Relaxed structures: SnBi4S7

A uniaxial stress strained SnBi4S7 along [11-20]. Positive strain is tensile. Indices refer to the conventional cell of the ordered crystal (P-3m1). The atoms and the rest of the lattice relaxed, so that the only stress is the imposed one.

SnBi4S7 (P-3m1), relaxed in vdW-DF2 (VASP):
{"group": "P-3m1", "cell": {"a": 4.195, "c": 22.727}, "sites": [["Bi", "2d", "1/3", "2/3", 0.1636], ["Bi", "2d", "1/3", "2/3", 0.4151], ["S", "1b", 0, 0, 0.5], ["S", "2c", 0, 0, 0.2267], ["S", "2d", "1/3", "2/3", 0.6484], ["S", "2d", "1/3", "2/3", 0.9221], ["Sn", "1a", 0, 0, 0]]}

SnBi4S7 (P-3m1), relaxed in LDA (CP2K):
{"group": "P-3m1", "cell": {"a": 3.989, "c": 21.036}, "sites": [["Bi", "2d", "1/3", "2/3", 0.1664], ["Bi", "2d", "1/3", "2/3", 0.4134], ["S", "1b", 0, 0, 0.5], ["S", "2c", 0, 0, 0.2354], ["S", "2d", "1/3", "2/3", 0.6561], ["S", "2d", "1/3", "2/3", 0.9217], ["Sn", "1a", 0, 0, 0]]}

SnBi4S7 (P-3m1), -2.4% uniaxial strain along [11-20], relaxed in r2SCAN+rVV10 (our DFT code):
{"group": "C2/m", "cell": {"a": 7.021, "b": 3.93, "c": 22.273, "beta": 90.88}, "sites": [["Bi", "4i", 0.1656, 0.5, 0.1617], ["Bi", "4i", 0.1675, 0.5, 0.4159], ["S", "2c", 0, 0, 0.5], ["S", "4i", 0.0001, 0, 0.7737], ["S", "4i", 0.1665, 0.5, 0.6491], ["S", "4i", 0.1666, 0.5, 0.9234], ["Sn", "2a", 0, 0, 0]]}

SnBi4S7 (P-3m1), -2.4% uniaxial strain along [11-20], relaxed in rVV10 (our DFT code):
{"group": "C2/m", "cell": {"a": 7.145, "b": 4.001, "c": 22.154, "beta": 90.82}, "sites": [["Bi", "4i", 0.1664, 0.5, 0.1651], ["Bi", "4i", 0.167, 0.5, 0.4144], ["S", "2c", 0, 0, 0.5], ["S", "4i", 0.0003, 0, 0.2309], ["S", "4i", 0.1663, 0.5, 0.9215], ["S", "4i", 0.1666, 0.5, 0.6519], ["Sn", "2a", 0, 0, 0]]}

SnBi4S7 (P-3m1), -2.4% uniaxial strain along [11-20], relaxed in vdW-DF2 (VASP):
{"group": "C2/m", "cell": {"a": 7.312, "b": 4.094, "c": 22.926, "beta": 90.81}, "sites": [["Bi", "4i", 0.1662, 0.5, 0.1634], ["Bi", "4i", 0.1669, 0.5, 0.4153], ["S", "2c", 0, 0, 0.5], ["S", "4i", 0.0006, 0, 0.2267], ["S", "4i", 0.1661, 0.5, 0.9222], ["S", "4i", 0.167, 0.5, 0.6485], ["Sn", "2a", 0, 0, 0]]}

SnBi4S7 (P-3m1), -2.4% uniaxial strain along [11-20], relaxed in LDA (CP2K):
{"group": "C2/m", "cell": {"a": 6.956, "b": 3.894, "c": 21.236, "beta": 90.8}, "sites": [["Bi", "4i", 0.1661, 0.5, 0.1662], ["Bi", "4i", 0.1673, 0.5, 0.4135], ["S", "2c", 0, 0, 0.5], ["S", "4i", 0.0004, 0, 0.7646], ["S", "4i", 0.1661, 0.5, 0.6561], ["S", "4i", 0.1667, 0.5, 0.9218], ["Sn", "2a", 0, 0, 0]]}

SnBi4S7 (P-3m1), -1.2% uniaxial strain along [11-20], relaxed in r2SCAN+rVV10 (our DFT code):
{"group": "C2/m", "cell": {"a": 6.998, "b": 3.978, "c": 22.17, "beta": 90.44}, "sites": [["Bi", "4i", 0.1663, 0.5, 0.1618], ["Bi", "4i", 0.1669, 0.5, 0.4158], ["S", "2c", 0, 0, 0.5], ["S", "4i", 0.0001, 0, 0.2262], ["S", "4i", 0.1665, 0.5, 0.9234], ["S", "4i", 0.1667, 0.5, 0.649], ["Sn", "2a", 0, 0, 0]]}

SnBi4S7 (P-3m1), -1.2% uniaxial strain along [11-20], relaxed in rVV10 (our DFT code):
{"group": "C2/m", "cell": {"a": 7.123, "b": 4.05, "c": 22.044, "beta": 90.42}, "sites": [["Bi", "4i", 0.1666, 0.5, 0.1653], ["Bi", "4i", 0.1667, 0.5, 0.4143], ["S", "2c", 0, 0, 0.5], ["S", "4i", 0.0002, 0, 0.2309], ["S", "4i", 0.1665, 0.5, 0.9214], ["S", "4i", 0.1667, 0.5, 0.6519], ["Sn", "2a", 0, 0, 0]]}

SnBi4S7 (P-3m1), -1.2% uniaxial strain along [11-20], relaxed in vdW-DF2 (VASP):
{"group": "C2/m", "cell": {"a": 7.288, "b": 4.144, "c": 22.829, "beta": 90.39}, "sites": [["Bi", "4i", 0.1665, 0.5, 0.1635], ["Bi", "4i", 0.1668, 0.5, 0.4152], ["S", "2c", 0, 0, 0.5], ["S", "4i", 0.0003, 0, 0.2267], ["S", "4i", 0.1663, 0.5, 0.9222], ["S", "4i", 0.1668, 0.5, 0.6484], ["Sn", "2a", 0, 0, 0]]}

SnBi4S7 (P-3m1), -1.2% uniaxial strain along [11-20], relaxed in LDA (CP2K):
{"group": "C2/m", "cell": {"a": 6.933, "b": 3.942, "c": 21.133, "beta": 90.45}, "sites": [["Bi", "4i", 0.1665, 0.5, 0.1663], ["Bi", "4i", 0.1668, 0.5, 0.4134], ["S", "2c", 0, 0, 0.5], ["S", "4i", 0.0002, 0, 0.2354], ["S", "4i", 0.1665, 0.5, 0.9217], ["S", "4i", 0.1668, 0.5, 0.6561], ["Sn", "2a", 0, 0, 0]]}

SnBi4S7 (P-3m1), +1.2% uniaxial strain along [11-20], relaxed in r2SCAN+rVV10 (our DFT code):
{"group": "C2/m", "cell": {"a": 6.951, "b": 4.075, "c": 21.966, "beta": 90.45}, "sites": [["Bi", "4i", 0.1666, 0.5, 0.5843], ["Bi", "4i", 0.1667, 0.5, 0.838], ["S", "2c", 0, 0, 0.5], ["S", "4i", 0.0004, 0, 0.2261], ["S", "4i", 0.1665, 0.5, 0.3511], ["S", "4i", 0.1669, 0.5, 0.0767], ["Sn", "2a", 0, 0, 0]]}

SnBi4S7 (P-3m1), +1.2% uniaxial strain along [11-20], relaxed in rVV10 (our DFT code):
{"group": "C2/m", "cell": {"a": 7.078, "b": 4.149, "c": 21.834, "beta": 90.42}, "sites": [["Bi", "4i", 0.1664, 0.5, 0.8344], ["Bi", "4i", 0.1667, 0.5, 0.5859], ["S", "2c", 0, 0, 0.5], ["S", "4i", 0.0004, 0, 0.231], ["S", "4i", 0.1665, 0.5, 0.3482], ["S", "4i", 0.167, 0.5, 0.0786], ["Sn", "2a", 0, 0, 0]]}

SnBi4S7 (P-3m1), +1.2% uniaxial strain along [11-20], relaxed in vdW-DF2 (VASP):
{"group": "C2/m", "cell": {"a": 7.242, "b": 4.245, "c": 22.627, "beta": 90.4}, "sites": [["Bi", "4i", 0.1664, 0.5, 0.8362], ["Bi", "4i", 0.1668, 0.5, 0.585], ["S", "2c", 0, 0, 0.5], ["S", "4i", 0.0006, 0, 0.2267], ["S", "4i", 0.1664, 0.5, 0.3516], ["S", "4i", 0.1671, 0.5, 0.0779], ["Sn", "2a", 0, 0, 0]]}

SnBi4S7 (P-3m1), +1.2% uniaxial strain along [11-20], relaxed in LDA (CP2K):
{"group": "C2/m", "cell": {"a": 6.887, "b": 4.037, "c": 20.938, "beta": 90.41}, "sites": [["Bi", "4i", 0.1665, 0.5, 0.5867], ["Bi", "4i", 0.1667, 0.5, 0.8335], ["S", "2c", 0, 0, 0.5], ["S", "4i", 0, 0, 0.2354], ["S", "4i", 0.1668, 0.5, 0.0784], ["S", "4i", 0.1668, 0.5, 0.3439], ["Sn", "2a", 0, 0, 0]]}

SnBi4S7 (P-3m1), +2.4% uniaxial strain along [11-20], relaxed in r2SCAN+rVV10 (our DFT code):
{"group": "C2/m", "cell": {"a": 6.927, "b": 4.123, "c": 21.861, "beta": 90.91}, "sites": [["Bi", "4i", 0.1664, 0.5, 0.8378], ["Bi", "4i", 0.1667, 0.5, 0.5844], ["S", "2c", 0, 0, 0.5], ["S", "4i", 0.0009, 0, 0.2261], ["S", "4i", 0.1662, 0.5, 0.3512], ["S", "4i", 0.1672, 0.5, 0.0767], ["Sn", "2a", 0, 0, 0]]}

SnBi4S7 (P-3m1), +2.4% uniaxial strain along [11-20], relaxed in rVV10 (our DFT code):
{"group": "C2/m", "cell": {"a": 7.054, "b": 4.198, "c": 21.73, "beta": 90.85}, "sites": [["Bi", "4i", 0.1659, 0.5, 0.8342], ["Bi", "4i", 0.167, 0.5, 0.5861], ["S", "2c", 0, 0, 0.5], ["S", "4i", 0.001, 0, 0.231], ["S", "4i", 0.1663, 0.5, 0.3482], ["S", "4i", 0.1673, 0.5, 0.0787], ["Sn", "2a", 0, 0, 0]]}

SnBi4S7 (P-3m1), +2.4% uniaxial strain along [11-20], relaxed in vdW-DF2 (VASP):
{"group": "C2/m", "cell": {"a": 7.219, "b": 4.295, "c": 22.524, "beta": 90.8}, "sites": [["Bi", "4i", 0.1659, 0.5, 0.8359], ["Bi", "4i", 0.1671, 0.5, 0.5852], ["S", "2c", 0, 0, 0.5], ["S", "4i", 0.0013, 0, 0.2268], ["S", "4i", 0.166, 0.5, 0.3516], ["S", "4i", 0.1676, 0.5, 0.078], ["Sn", "2a", 0, 0, 0]]}

SnBi4S7 (P-3m1), +2.4% uniaxial strain along [11-20], relaxed in LDA (CP2K):
{"group": "C2/m", "cell": {"a": 6.865, "b": 4.085, "c": 20.837, "beta": 90.84}, "sites": [["Bi", "4i", 0.1664, 0.5, 0.5868], ["Bi", "4i", 0.1666, 0.5, 0.8333], ["S", "2c", 0, 0, 0.5], ["S", "4i", 0.0003, 0, 0.2355], ["S", "4i", 0.1669, 0.5, 0.3439], ["S", "4i", 0.1671, 0.5, 0.0784], ["Sn", "2a", 0, 0, 0]]}

SnBi4S7 (P-3m1), +2.4% uniaxial strain along [11-20], other dimensions held, relaxed in r2SCAN+rVV10 (our DFT code):
{"group": "C2/m", "cell": {"a": 6.975, "b": 4.123, "c": 22.069, "beta": 90.0}, "sites": [["Bi", "4i", 0.1642, 0.5, 0.5837], ["Bi", "4i", 0.1712, 0.5, 0.8392], ["S", "2c", 0, 0, 0.5], ["S", "4i", 0.0059, 0, 0.776], ["S", "4i", 0.1651, 0.5, 0.0761], ["S", "4i", 0.1708, 0.5, 0.3527], ["Sn", "2a", 0, 0, 0]]}

SnBi4S7 (P-3m1), +2.4% uniaxial strain along [11-20], other dimensions held, relaxed in rVV10 (our DFT code):
{"group": "C2/m", "cell": {"a": 7.101, "b": 4.198, "c": 21.938, "beta": 90.0}, "sites": [["Bi", "4i", 0.1648, 0.5, 0.5855], ["Bi", "4i", 0.1698, 0.5, 0.8354], ["S", "2c", 0, 0, 0.5], ["S", "4i", 0.0045, 0, 0.7709], ["S", "4i", 0.1657, 0.5, 0.0782], ["S", "4i", 0.1701, 0.5, 0.3495], ["Sn", "2a", 0, 0, 0]]}

SnBi4S7 (P-3m1), +2.4% uniaxial strain along [11-20], other dimensions held, relaxed in vdW-DF2 (VASP):
{"group": "C2/m", "cell": {"a": 7.265, "b": 4.295, "c": 22.726, "beta": 90.0}, "sites": [["Bi", "4i", 0.1649, 0.5, 0.5845], ["Bi", "4i", 0.1695, 0.5, 0.8371], ["S", "2c", 0, 0, 0.5], ["S", "4i", 0.0041, 0, 0.775], ["S", "4i", 0.1659, 0.5, 0.0775], ["S", "4i", 0.1699, 0.5, 0.353], ["Sn", "2a", 0, 0, 0]]}

SnBi4S7 (P-3m1), +2.4% uniaxial strain along [11-20], other dimensions held, relaxed in LDA (CP2K):
{"group": "C2/m", "cell": {"a": 6.91, "b": 4.085, "c": 21.034, "beta": 90.0}, "sites": [["Bi", "4i", 0.1647, 0.5, 0.5862], ["Bi", "4i", 0.1698, 0.5, 0.8344], ["S", "2c", 0, 0, 0.5], ["S", "4i", 0.0044, 0, 0.7663], ["S", "4i", 0.1658, 0.5, 0.078], ["S", "4i", 0.1702, 0.5, 0.3453], ["Sn", "2a", 0, 0, 0]]}
